Relaxed structures from a DFT study of these cases:
- SiH2I2 adsorbed on a full inhibitor layer of aniline (bound by aniline → C6H6N* + ½ H2; 5.4 per nm²) on bare Cu(111)
- the reaction SiH2I2 → SiH2I* + I* at a full inhibitor layer of aniline (bound by aniline → C6H6N* + ½ H2; 5.4 per nm²) on bare Cu(111)
- the reaction [C6H6N]* + SiH2I2 → I* + [C6H6N]SiH2I at a full inhibitor layer of aniline (bound by aniline → C6H6N* + ½ H2; 5.4 per nm²) on bare Cu(111)
- SiH2I2 adsorbed on a full inhibitor layer of aniline (bound by aniline → C6H6N* + ½ H2; 5.4 per nm²), less one molecule per cell, on bare Cu(111)
- the reaction SiH2I2 → SiH2I* + I* at a full inhibitor layer of aniline (bound by aniline → C6H6N* + ½ H2; 5.4 per nm²), less one molecule per cell, on bare Cu(111)
- the reaction SiH2I2 → SiHI2* + H* at a full inhibitor layer of aniline (bound by aniline → C6H6N* + ½ H2; 5.4 per nm²), less one molecule per cell, on bare Cu(111)
- the reaction [C6H6N]* + SiH2I2 → I* + [C6H6N]SiH2I at a full inhibitor layer of aniline (bound by aniline → C6H6N* + ½ H2; 5.4 per nm²), less one molecule per cell, on bare Cu(111)

They can include metastable forms and reference structures, such as a clean host or a free molecule. Learned potentials proposed many of the starting structures, and made any amorphous part.

A slab (C48Cu108H50I2N8Si), relaxed in r2SCAN+rVV10 with the first 54 atoms held:
217
Lattice="13.0813 0 0 -6.5407 11.3288 0 0 0 30" pbc="T T F"
Cu 2.907 0 6
Cu 7.267 0 6
Cu 11.628 0 6
Cu 0.727 1.259 6
Cu 5.087 1.259 6
Cu 9.448 1.259 6
Cu -1.454 2.518 6
Cu 2.907 2.518 6
Cu 7.267 2.518 6
Cu 0.727 3.776 6
Cu 5.087 3.776 6
Cu 9.448 3.776 6
Cu -1.454 5.035 6
Cu 2.907 5.035 6
Cu 7.267 5.035 6
Cu -3.634 6.294 6
Cu 0.727 6.294 6
Cu 5.087 6.294 6
Cu -1.454 7.553 6
Cu 2.907 7.553 6
Cu 7.267 7.553 6
Cu -3.634 8.811 6
Cu 0.727 8.811 6
Cu 5.087 8.811 6
Cu -5.814 10.07 6
Cu -1.453 10.07 6
Cu 2.907 10.07 6
Cu 1.454 0 8.056
Cu 5.814 0 8.056
Cu 10.174 0 8.056
Cu -0.727 1.259 8.056
Cu 3.634 1.259 8.056
Cu 7.994 1.259 8.056
Cu 1.454 2.518 8.056
Cu 5.814 2.518 8.056
Cu 10.174 2.518 8.056
Cu -0.727 3.776 8.056
Cu 3.634 3.776 8.056
Cu 7.994 3.776 8.056
Cu -2.907 5.035 8.056
Cu 1.454 5.035 8.056
Cu 5.814 5.035 8.056
Cu -0.727 6.294 8.056
Cu 3.634 6.294 8.056
Cu 7.994 6.294 8.056
Cu -2.907 7.553 8.056
Cu 1.454 7.553 8.056
Cu 5.814 7.553 8.056
Cu -5.087 8.811 8.056
Cu -0.727 8.811 8.056
Cu 3.634 8.811 8.056
Cu -2.907 10.07 8.056
Cu 1.454 10.07 8.056
Cu 5.814 10.07 8.056
Cu 8.681 0.002 10.065
Cu 6.526 1.21 10.092
Cu 2.172 1.282 10.145
Cu 10.897 1.257 10.1
Cu 4.346 2.501 10.089
Cu 8.714 2.521 10.086
Cu 6.489 3.748 10.096
Cu 10.893 3.746 10.092
Cu 2.183 3.779 10.114
Cu 0.014 5.043 10.081
Cu 4.327 5.006 10.136
Cu 8.744 4.996 10.134
Cu -2.227 6.277 10.098
Cu 2.191 6.316 10.125
Cu 6.561 6.273 10.09
Cu 0.023 7.543 10.132
Cu 4.37 7.54 10.08
Cu -2.193 8.792 10.074
Cu 2.174 8.798 10.077
Cu -0.041 10.042 10.131
Cu 4.386 10.04 10.067
Cu -4.354 10.055 10.118
Cu -6.518 11.32 10.1
Cu -2.23 11.305 10.13
Cu -0.022 2.474 10.162
Cu 8.72 7.544 10.156
Cu 6.54 8.747 10.169
Cu -1.437 5.037 12.027
Cu -1.442 7.5 12.043
Cu 2.916 10.157 11.977
Cu 11.629 0.008 12.067
Cu 5.083 1.216 12.07
Cu 9.414 1.223 12.084
Cu 7.254 2.443 12.067
Cu 0.715 3.761 12.079
Cu 7.256 4.926 12.056
Cu 5.122 6.249 12.057
Cu 3.027 7.659 12.131
Cu 7.261 10.016 12.084
Cu 2.825 0.079 12.207
Cu -1.454 2.533 12.239
Cu 2.956 2.612 12.179
Cu 5.113 3.741 12.244
Cu 9.427 3.662 12.238
Cu 2.847 5.164 12.188
Cu 0.702 6.298 12.242
Cu -3.615 8.79 12.175
Cu 0.797 8.797 12.171
Cu 5.153 8.819 12.234
Cu -1.548 10.032 12.162
Cu 0.673 11.303 12.232
Cu 0.691 1.241 12.287
Cu 9.433 6.216 12.25
Cu 7.274 7.436 12.297
N 3.958 3.332 13.831
N 1.888 6.002 13.828
N 3.886 8.6 13.768
N -2.627 9.372 13.834
N 0.552 10.054 13.763
N 1.82 0.751 13.889
N 10.762 3.315 13.854
H 7.218 4.281 13.93
N 8.36 6.765 13.897
H -2.344 4.319 14.049
H -1.508 6.877 13.992
H 3.397 9.478 13.962
H -0.337 9.592 13.961
H 3.502 4.205 14.095
H 2.326 6.893 14.056
H 7.149 9.651 14.093
H 5.18 0.917 14.2
H 2.275 1.612 14.189
H 0.722 3.595 14.244
H -3.061 10.232 14.166
H -4.309 7.623 14.258
H 11.608 0.789 14.366
H 5.098 6.242 14.369
H 8.343 0.978 14.526
C 7.566 4.657 14.9
C 4.32 2.719 15.042
C 8.131 5.932 15.004
C -1.684 7.378 14.952
C 4.282 8.133 15.032
C -2.257 8.655 14.987
C -5.626 10.107 15.043
C 1.076 10.348 15.039
C 1.518 0.04 15.059
C 4.931 1.464 15.115
C 10.901 2.692 15.104
C 1.554 5.42 15.056
C 0.969 4.156 15.151
C 4.881 6.886 15.226
C 8.207 0.25 15.325
C 11.378 1.383 15.252
H 6.98 2.844 15.867
H 0.417 8.483 15.874
C 7.406 3.83 15.999
H -0.911 5.714 16.048
H 3.592 9.913 16.015
C -1.347 6.702 16.114
C 0.865 9.444 16.09
C 4.034 3.376 16.248
H 3.555 4.346 16.22
H 10.252 4.434 16.172
C 1.834 6.108 16.249
H 2.282 7.092 16.202
H 6.784 8.416 16.153
C 4.037 8.936 16.154
C 7.233 9.397 16.21
C 1.86 0.572 16.313
C 5.249 0.901 16.343
C 10.636 3.426 16.269
C 8.49 6.36 16.293
C -2.48 9.219 16.252
H -2.938 10.196 16.313
H 2.338 1.541 16.36
H 0.247 2.615 16.431
C 0.692 3.597 16.387
H -4.157 7.343 16.419
H -0.816 11.262 16.377
C 11.616 0.856 16.512
C 5.198 6.454 16.506
C 8.509 0.592 16.635
H 5.662 5.488 16.635
H 5.47 11.183 16.597
H 8.91 1.573 16.839
C 7.779 4.268 17.265
C 8.309 5.546 17.402
C -1.558 7.286 17.359
C 4.35 8.499 17.429
C -2.13 8.55 17.414
C 1.181 9.787 17.394
C -5.509 9.94 17.446
C 4.961 1.561 17.531
C 4.346 2.805 17.47
C 10.873 2.895 17.526
C 1.552 5.544 17.483
C -4.933 11.203 17.485
C 0.979 4.281 17.563
C 4.931 7.25 17.614
C 11.379 1.607 17.659
C 1.725 11.035 17.677
H 7.672 3.607 18.117
H 0.996 9.069 18.186
H -1.288 6.75 18.261
H 4.149 9.149 18.273
H 1.885 0.327 18.432
H 4.086 3.342 18.377
H 10.663 3.501 18.402
H 8.613 5.916 18.376
H 1.785 6.106 18.381
H -2.318 9.029 18.369
H 7.387 9.376 18.353
H 5.214 1.104 18.481
H 0.753 3.828 18.521
H 11.587 1.187 18.637
H 5.196 6.909 18.608
H 1.957 11.324 18.697
H 5.792 4.8 19.212
Si 5.996 4.683 20.665
I 7.136 2.569 21.093
H 4.723 4.677 21.416
I 7.305 6.607 21.398

A slab (C48Cu108H50I2N8Si), relaxed in r2SCAN+rVV10 with the first 54 atoms held:
217
Lattice="13.0813 0 0 -6.5407 11.3288 0 0 0 30" pbc="T T F"
Cu 2.907 0 6
Cu 7.267 0 6
Cu 11.628 0 6
Cu 0.727 1.259 6
Cu 5.087 1.259 6
Cu 9.448 1.259 6
Cu -1.454 2.518 6
Cu 2.907 2.518 6
Cu 7.267 2.518 6
Cu 0.727 3.776 6
Cu 5.087 3.776 6
Cu 9.448 3.776 6
Cu -1.454 5.035 6
Cu 2.907 5.035 6
Cu 7.267 5.035 6
Cu -3.634 6.294 6
Cu 0.727 6.294 6
Cu 5.087 6.294 6
Cu -1.454 7.553 6
Cu 2.907 7.553 6
Cu 7.267 7.553 6
Cu -3.634 8.811 6
Cu 0.727 8.811 6
Cu 5.087 8.811 6
Cu -5.814 10.07 6
Cu -1.453 10.07 6
Cu 2.907 10.07 6
Cu 1.454 0 8.056
Cu 5.814 0 8.056
Cu 10.174 0 8.056
Cu -0.727 1.259 8.056
Cu 3.634 1.259 8.056
Cu 7.994 1.259 8.056
Cu 1.454 2.518 8.056
Cu 5.814 2.518 8.056
Cu 10.174 2.518 8.056
Cu -0.727 3.776 8.056
Cu 3.634 3.776 8.056
Cu 7.994 3.776 8.056
Cu -2.907 5.035 8.056
Cu 1.454 5.035 8.056
Cu 5.814 5.035 8.056
Cu -0.727 6.294 8.056
Cu 3.634 6.294 8.056
Cu 7.994 6.294 8.056
Cu -2.907 7.553 8.056
Cu 1.454 7.553 8.056
Cu 5.814 7.553 8.056
Cu -5.087 8.811 8.056
Cu -0.727 8.811 8.056
Cu 3.634 8.811 8.056
Cu -2.907 10.07 8.056
Cu 1.454 10.07 8.056
Cu 5.814 10.07 8.056
Cu 8.681 0 10.061
Cu 6.529 1.208 10.085
Cu 2.17 1.28 10.136
Cu 10.896 1.251 10.095
Cu 4.345 2.499 10.081
Cu 8.715 2.519 10.083
Cu 6.488 3.747 10.09
Cu 10.892 3.742 10.087
Cu 2.181 3.777 10.105
Cu 0.014 5.042 10.073
Cu 4.324 5.003 10.13
Cu 8.744 4.992 10.128
Cu -2.228 6.274 10.09
Cu 2.191 6.316 10.118
Cu 6.56 6.269 10.085
Cu 0.023 7.543 10.128
Cu 4.367 7.538 10.076
Cu 8.719 7.54 10.149
Cu -2.195 8.788 10.066
Cu 2.169 8.797 10.078
Cu -0.041 10.041 10.126
Cu 4.385 10.036 10.064
Cu -4.354 10.052 10.11
Cu -6.521 11.316 10.094
Cu -2.231 11.303 10.119
Cu -0.026 2.469 10.151
Cu 6.536 8.741 10.161
Cu -1.435 5.039 12.018
Cu 5.12 6.247 12.044
Cu -1.445 7.497 12.034
Cu 2.916 10.157 11.978
Cu 11.63 0.005 12.062
Cu 5.083 1.213 12.051
Cu 9.414 1.222 12.078
Cu 7.253 2.444 12.06
Cu 0.712 3.758 12.058
Cu 7.254 4.921 12.051
Cu 3.024 7.662 12.129
Cu -1.558 10.028 12.142
Cu 7.258 10.01 12.065
Cu 2.819 0.076 12.197
Cu -1.455 2.528 12.231
Cu 2.957 2.608 12.166
Cu 5.111 3.738 12.235
Cu 9.429 3.661 12.236
Cu 2.841 5.163 12.179
Cu 9.433 6.211 12.239
Cu 0.7 6.3 12.233
Cu -3.619 8.785 12.167
Cu 0.785 8.8 12.181
Cu 5.149 8.816 12.231
Cu 0.675 11.307 12.228
Cu 0.689 1.238 12.275
Cu 7.274 7.432 12.289
N 3.957 3.321 13.822
N 10.759 3.31 13.845
N 1.88 5.997 13.82
N 3.888 8.604 13.773
N -2.624 9.369 13.828
N 0.542 10.068 13.762
N 1.815 0.752 13.879
H 7.275 4.238 13.942
N 8.369 6.751 13.887
H -2.322 4.315 14.035
H -1.511 6.871 14
H 2.322 6.886 14.049
H 3.401 9.48 13.974
H -0.369 9.653 13.961
H 3.502 4.195 14.082
H 7.128 9.661 14.091
H 5.179 0.905 14.221
H 2.272 1.613 14.176
H 0.706 3.592 14.244
H -4.302 7.611 14.245
H -3.06 10.228 14.158
H 5.11 6.246 14.339
H 11.591 0.783 14.38
H 8.335 0.982 14.548
C 7.589 4.643 14.91
C 4.323 2.719 15.037
C 1.543 5.417 15.05
C 8.139 5.927 15.001
C -1.687 7.376 14.955
C 4.286 8.122 15.031
C -2.257 8.654 14.984
C -5.64 10.115 15.038
C 1.075 10.345 15.039
C 1.51 0.045 15.051
C 4.936 1.466 15.127
C 10.89 2.693 15.1
C 0.956 4.154 15.148
C 4.89 6.875 15.205
C 8.206 0.245 15.339
C 11.363 1.385 15.26
H 6.988 2.851 15.905
H 0.417 8.472 15.851
C 7.41 3.841 16.025
H 3.596 9.886 16.044
H -0.917 5.718 16.062
C -1.351 6.707 16.122
C 0.865 9.43 16.079
C 4.042 3.395 16.234
H 3.562 4.363 16.191
H 10.241 4.445 16.153
C 1.829 6.106 16.24
H 2.281 7.088 16.19
H 6.77 8.427 16.155
C 4.04 8.906 16.168
C -2.477 9.227 16.246
C 7.221 9.407 16.208
C 1.859 0.577 16.303
H 2.34 1.545 16.349
C 10.624 3.438 16.258
C 8.485 6.375 16.286
H -2.929 10.207 16.302
C 5.259 0.924 16.364
H 0.238 2.618 16.435
C 0.683 3.598 16.386
H -4.167 7.361 16.4
H -0.807 11.286 16.413
C 11.599 0.869 16.525
C 5.203 6.422 16.477
H 5.666 5.455 16.591
H 5.451 11.195 16.62
C 8.508 0.572 16.653
H 8.906 1.552 16.87
C 7.753 4.307 17.289
C 8.291 5.583 17.408
C -1.563 7.296 17.364
C 4.347 8.443 17.437
C -2.13 8.563 17.412
C 1.182 9.757 17.386
C -5.512 9.949 17.442
C 4.983 1.609 17.542
C 4.369 2.853 17.464
C 10.866 2.921 17.52
C 1.55 5.546 17.476
C -4.932 11.211 17.477
C 0.976 4.284 17.56
C 4.926 7.19 17.603
C 11.367 1.633 17.665
C 1.726 11.002 17.684
H 7.62 3.667 18.154
H 0.997 9.031 18.171
H -1.292 6.765 18.268
H 4.136 9.076 18.291
H 7.386 9.386 18.35
H 1.89 0.335 18.422
H 4.131 3.417 18.36
H 10.662 3.539 18.387
H 8.578 5.972 18.378
H 1.789 6.108 18.372
H -2.314 9.05 18.364
H 5.249 1.17 18.497
H 0.751 3.832 18.519
H 11.577 1.222 18.647
H 5.179 6.817 18.588
H 1.956 11.277 18.707
H 5.816 3.554 20.047
I 8.715 2.495 20.955
Si 6.676 3.803 21.219
I 7.118 6.195 21.355
H 6.026 3.387 22.476

A slab (C48Cu108H50I2N8Si), relaxed in r2SCAN+rVV10 with the first 54 atoms held:
217
Lattice="13.0813 0 0 -6.5407 11.3288 0 0 0 30" pbc="T T F"
Cu 2.907 0 6
Cu 7.267 0 6
Cu 11.628 0 6
Cu 0.727 1.259 6
Cu 5.087 1.259 6
Cu 9.448 1.259 6
Cu -1.454 2.518 6
Cu 2.907 2.518 6
Cu 7.267 2.518 6
Cu 0.727 3.776 6
Cu 5.087 3.776 6
Cu 9.448 3.776 6
Cu -1.454 5.035 6
Cu 2.907 5.035 6
Cu 7.267 5.035 6
Cu -3.634 6.294 6
Cu 0.727 6.294 6
Cu 5.087 6.294 6
Cu -1.454 7.553 6
Cu 2.907 7.553 6
Cu 7.267 7.553 6
Cu -3.634 8.811 6
Cu 0.727 8.811 6
Cu 5.087 8.811 6
Cu -5.814 10.07 6
Cu -1.453 10.07 6
Cu 2.907 10.07 6
Cu 1.454 0 8.056
Cu 5.814 0 8.056
Cu 10.174 0 8.056
Cu -0.727 1.259 8.056
Cu 3.634 1.259 8.056
Cu 7.994 1.259 8.056
Cu 1.454 2.518 8.056
Cu 5.814 2.518 8.056
Cu 10.174 2.518 8.056
Cu -0.727 3.776 8.056
Cu 3.634 3.776 8.056
Cu 7.994 3.776 8.056
Cu -2.907 5.035 8.056
Cu 1.454 5.035 8.056
Cu 5.814 5.035 8.056
Cu -0.727 6.294 8.056
Cu 3.634 6.294 8.056
Cu 7.994 6.294 8.056
Cu -2.907 7.553 8.056
Cu 1.454 7.553 8.056
Cu 5.814 7.553 8.056
Cu -5.087 8.811 8.056
Cu -0.727 8.811 8.056
Cu 3.634 8.811 8.056
Cu -2.907 10.07 8.056
Cu 1.454 10.07 8.056
Cu 5.814 10.07 8.056
Cu 8.68 0.006 10.056
Cu 6.533 1.218 10.086
Cu 2.179 1.284 10.136
Cu 10.902 1.264 10.082
Cu -0.01 2.482 10.128
Cu 4.345 2.507 10.086
Cu 8.729 2.538 10.09
Cu -2.172 3.775 10.114
Cu 2.171 3.788 10.109
Cu 6.487 3.751 10.093
Cu -0.031 5.044 10.128
Cu 4.319 5.005 10.138
Cu 8.749 5 10.129
Cu -2.215 6.238 10.148
Cu 2.179 6.315 10.123
Cu 6.558 6.272 10.082
Cu -4.35 7.536 10.15
Cu 0.014 7.529 10.127
Cu 4.363 7.537 10.076
Cu -2.191 8.781 10.067
Cu 2.169 8.799 10.072
Cu -0.039 10.043 10.122
Cu 4.386 10.039 10.058
Cu -4.348 10.053 10.11
Cu -6.514 11.324 10.09
Cu -2.226 11.306 10.122
Cu 6.537 8.745 10.16
Cu 11.633 0.001 12.044
Cu 7.262 4.927 12.05
Cu -1.451 7.488 12.022
Cu 2.911 10.159 11.964
Cu 5.09 1.225 12.056
Cu 9.417 1.226 12.063
Cu -1.432 2.515 12.145
Cu 7.268 2.455 12.064
Cu 0.723 3.746 12.057
Cu 5.122 6.247 12.05
Cu 3.031 7.666 12.126
Cu -1.562 10.04 12.14
Cu 7.263 10.015 12.063
Cu 2.832 0.077 12.191
Cu 2.976 2.621 12.169
Cu 9.462 3.685 12.244
Cu 2.833 5.17 12.183
Cu 9.398 6.232 12.227
Cu 0.677 6.285 12.21
Cu -3.613 8.791 12.167
Cu 0.777 8.79 12.157
Cu 5.151 8.823 12.233
Cu 0.67 11.306 12.22
Cu 0.708 1.241 12.266
Cu 5.127 3.748 12.259
Cu 7.262 7.449 12.266
N 10.912 3.45 13.704
H -1.918 4.432 13.81
N 1.827 6.001 13.83
N 3.866 8.625 13.779
N 0.533 10.057 13.76
N 1.844 0.768 13.889
N 3.966 3.336 13.853
N 8.384 6.751 13.94
N -2.689 9.352 13.895
H 7.524 4.17 14.043
H -1.642 6.85 14.006
H 2.243 6.909 14.035
H 3.392 9.512 13.961
H -0.351 9.585 13.954
H 3.51 4.21 14.107
H 7.053 9.741 14.13
H 5.205 0.932 14.24
H 11.69 0.936 14.247
H 2.322 1.622 14.168
H -3.103 10.228 14.209
H 0.699 3.59 14.284
H -4.367 7.659 14.259
H 5.068 6.273 14.358
H 8.303 0.991 14.508
C 10.951 2.828 14.964
C 7.684 4.654 15.01
C -1.726 7.372 14.965
C 4.244 8.153 15.037
C -2.299 8.657 15.016
C 1.057 10.357 15.029
C 1.514 0.093 15.064
C 4.958 1.487 15.149
C 11.403 1.51 15.129
C 4.339 2.739 15.063
C 1.537 5.424 15.065
C 8.114 5.987 15.052
C -5.695 10.193 15.07
C 0.956 4.158 15.183
C 4.842 6.902 15.222
C 8.181 0.265 15.31
H 0.463 8.479 15.862
H 10.183 4.516 16.013
H -0.736 5.792 16.022
H 3.561 9.921 16.046
H 7.122 2.882 16.054
C 10.607 3.521 16.133
C -1.25 6.74 16.11
C 0.874 9.454 16.085
C 7.463 3.905 16.158
H 3.566 4.367 16.231
H 2.291 7.098 16.194
H 6.565 8.601 16.214
C 3.992 8.937 16.175
C 1.878 0.63 16.314
H 2.403 1.575 16.347
C 4.057 3.405 16.269
C 1.84 6.117 16.253
C -2.47 9.23 16.302
C 7.102 9.536 16.255
C 5.27 0.935 16.384
C 11.57 0.953 16.387
C 0.693 3.613 16.428
C 8.254 6.554 16.355
H 8.361 7.631 16.433
H -2.967 10.189 16.377
H -0.796 11.295 16.426
H 0.247 2.633 16.488
C 5.126 6.446 16.498
H 5.411 11.275 16.47
C 8.487 0.61 16.617
H 5.562 5.467 16.614
H 8.88 1.595 16.815
Cu -3.02 6.235 17.265
C 10.78 2.966 17.392
C 7.636 4.445 17.426
C -1.338 7.371 17.38
C 4.276 8.471 17.447
C -1.991 8.626 17.441
C 1.192 9.801 17.387
C 11.286 1.682 17.535
C 4.384 2.857 17.497
C 1.578 5.563 17.496
C 8.005 5.794 17.526
C -5.613 10.076 17.485
C -4.958 11.303 17.499
C 4.992 1.609 17.568
C 0.995 4.305 17.597
C 4.842 7.213 17.622
C 1.721 11.057 17.666
H -0.752 6.994 18.21
H 1.035 9.079 18.182
H 10.494 3.533 18.269
H 7.433 3.854 18.311
H 4.058 9.107 18.299
H 1.882 0.433 18.436
H 4.148 3.413 18.398
H 1.845 6.126 18.385
H -2.093 9.137 18.392
H 7.226 9.554 18.404
H 5.254 1.163 18.521
H 11.431 1.245 18.517
H 7.917 6.318 18.477
H 0.79 3.854 18.562
H 5.063 6.832 18.613
H 8.499 0.02 18.684
H -2.723 5.49 18.953
Si -2.536 5.556 20.445
H -1.103 5.65 20.795
I -3.659 7.594 21.16
I 9.586 3.54 21.414

A slab (C42Cu108H44I2N7Si), relaxed in r2SCAN+rVV10 with the first 54 atoms held:
204
Lattice="13.0813 0 0 -6.5407 11.3288 0 0 0 30" pbc="T T F"
Cu 2.907 0 6
Cu 7.267 0 6
Cu 11.628 0 6
Cu 0.727 1.259 6
Cu 5.087 1.259 6
Cu 9.448 1.259 6
Cu -1.454 2.518 6
Cu 2.907 2.518 6
Cu 7.267 2.518 6
Cu 0.727 3.776 6
Cu 5.087 3.776 6
Cu 9.448 3.776 6
Cu -1.454 5.035 6
Cu 2.907 5.035 6
Cu 7.267 5.035 6
Cu -3.634 6.294 6
Cu 0.727 6.294 6
Cu 5.087 6.294 6
Cu -1.454 7.553 6
Cu 2.907 7.553 6
Cu 7.267 7.553 6
Cu -3.634 8.811 6
Cu 0.727 8.811 6
Cu 5.087 8.811 6
Cu -5.814 10.07 6
Cu -1.453 10.07 6
Cu 2.907 10.07 6
Cu 1.454 0 8.056
Cu 5.814 0 8.056
Cu 10.174 0 8.056
Cu -0.727 1.259 8.056
Cu 3.634 1.259 8.056
Cu 7.994 1.259 8.056
Cu 1.454 2.518 8.056
Cu 5.814 2.518 8.056
Cu 10.174 2.518 8.056
Cu -0.727 3.776 8.056
Cu 3.634 3.776 8.056
Cu 7.994 3.776 8.056
Cu -2.907 5.035 8.056
Cu 1.454 5.035 8.056
Cu 5.814 5.035 8.056
Cu -0.727 6.294 8.056
Cu 3.634 6.294 8.056
Cu 7.994 6.294 8.056
Cu -2.907 7.553 8.056
Cu 1.454 7.553 8.056
Cu 5.814 7.553 8.056
Cu -5.087 8.811 8.056
Cu -0.727 8.811 8.056
Cu 3.634 8.811 8.056
Cu -2.907 10.07 8.056
Cu 1.454 10.07 8.056
Cu 5.814 10.07 8.056
Cu 6.539 1.204 10.099
Cu 10.895 1.225 10.069
Cu 2.174 1.277 10.114
Cu -0.004 2.482 10.101
Cu 4.351 2.496 10.086
Cu 8.713 2.512 10.062
Cu 2.172 3.775 10.103
Cu 6.49 3.75 10.097
Cu 10.904 3.759 10.068
Cu 4.316 4.999 10.133
Cu 8.73 5.035 10.089
Cu 0.008 5.057 10.086
Cu -2.211 6.291 10.107
Cu 2.186 6.312 10.134
Cu 6.55 6.281 10.089
Cu 4.356 7.537 10.092
Cu -2.183 8.797 10.079
Cu 2.173 8.794 10.11
Cu 4.387 10.024 10.09
Cu -4.364 10.055 10.114
Cu -6.522 11.313 10.104
Cu -2.224 11.304 10.125
Cu 2.152 11.319 10.072
Cu -4.359 7.56 10.155
Cu 0.029 7.556 10.161
Cu 6.527 8.742 10.179
Cu -0.024 10.048 10.151
Cu 7.257 4.94 12.043
Cu 5.106 6.226 12.048
Cu 2.945 10.134 12.012
Cu 5.106 1.211 12.07
Cu 9.455 1.268 12.08
Cu 7.285 2.467 12.058
Cu 11.598 2.485 12.099
Cu 2.95 2.583 12.145
Cu 0.669 3.739 12.057
Cu 9.466 3.734 12.091
Cu -1.479 5.003 12.067
Cu -1.429 7.511 12.079
Cu 7.228 9.996 12.097
Cu 5.086 11.318 12.092
Cu 2.8 0.088 12.16
Cu 0.671 1.272 12.235
Cu 5.111 3.734 12.245
Cu 2.791 5.097 12.181
Cu -3.603 6.264 12.227
Cu 2.987 7.599 12.175
Cu -3.591 8.825 12.171
Cu -1.496 10.046 12.16
Cu 7.274 -0.001 12.255
Cu 0.692 6.316 12.251
Cu 7.294 7.417 12.29
Cu 0.793 8.829 12.254
Cu 5.129 8.763 12.298
N 1.825 0.77 13.826
N 3.967 3.276 13.809
H 8.178 4.118 13.82
N -2.616 9.624 13.79
N 1.646 5.774 13.898
N 8.485 6.811 13.886
N 3.967 8.21 13.859
N 0.75 10.158 13.865
H -0.512 4.129 13.961
H -5.331 9.496 14.021
H -3.061 10.515 14.014
H 3.373 4.055 14.1
H 5.323 5.832 14.055
H 9.488 0.392 14.156
H 2.234 1.628 14.187
H 2.271 6.502 14.237
H 3.511 9.062 14.184
H -0.178 9.873 14.175
H 6.211 1.81 14.258
H -1.528 7.178 14.277
H -4.286 7.708 14.254
C 8.349 4.541 14.819
C 1.17 0.136 14.892
C -0.069 4.345 14.938
C -5.679 10.102 14.861
C 4.359 2.631 15
C 1.04 5.198 15.023
C 8.474 5.925 14.974
C 5.015 6.285 15.003
C 4.329 7.504 15.019
C -2.277 9.064 15.031
C 1.49 10.39 15.035
C 5.545 1.901 15.118
C 2.6 11.246 15.076
C -1.714 7.79 15.164
H 8.36 2.601 15.71
C 8.439 3.666 15.889
H 6.574 8.414 15.877
C 6.771 9.477 15.926
C 0.824 0.857 16.043
H -1.547 3.184 15.951
H 1.044 1.913 16.089
C 3.569 2.784 16.148
H 2.662 3.371 16.08
C -0.667 3.808 16.068
H 5.903 4.697 16.129
H -2.939 10.804 16.123
C 5.36 5.633 16.179
H 0.234 9.131 16.243
C -2.519 9.806 16.202
C 1.067 9.82 16.249
C 9.765 0.233 16.276
H 10.619 0.9 16.265
C 5.936 1.385 16.346
C 1.528 5.484 16.311
C 8.652 6.403 16.281
C 4.005 8.041 16.273
H 3.501 8.993 16.316
H 6.88 0.868 16.426
H 2.383 6.141 16.417
C -1.433 7.268 16.416
H 8.76 7.471 16.44
H -1.042 6.265 16.492
C 0.186 0.237 17.104
C 6.417 10.21 17.052
C 8.633 4.155 17.176
C -0.161 4.086 17.334
C 3.954 2.253 17.368
C 0.944 4.928 17.439
C 8.732 5.532 17.356
C 5.031 6.18 17.415
C 4.35 7.392 17.449
C -2.211 9.286 17.449
C 1.672 10.161 17.448
C 5.149 1.553 17.479
C 2.751 11.044 17.477
C -1.673 8.008 17.568
H 5.886 9.732 17.866
H -0.078 0.825 17.976
H 8.703 3.476 18.017
H 3.316 2.401 18.234
H -0.633 3.675 18.218
H 5.304 5.663 18.327
H 8.895 5.935 18.35
H -2.394 9.893 18.329
H 5.472 1.148 18.43
H 1.355 5.17 18.414
H 4.076 7.845 18.397
H 1.296 9.724 18.366
H 3.225 11.31 18.414
H -1.448 7.588 18.542
H -4.775 8.372 18.527
Si 7.809 8.635 19.887
H 6.338 8.572 19.991
I -4.556 10.87 20.567
I 8.732 6.937 21.387
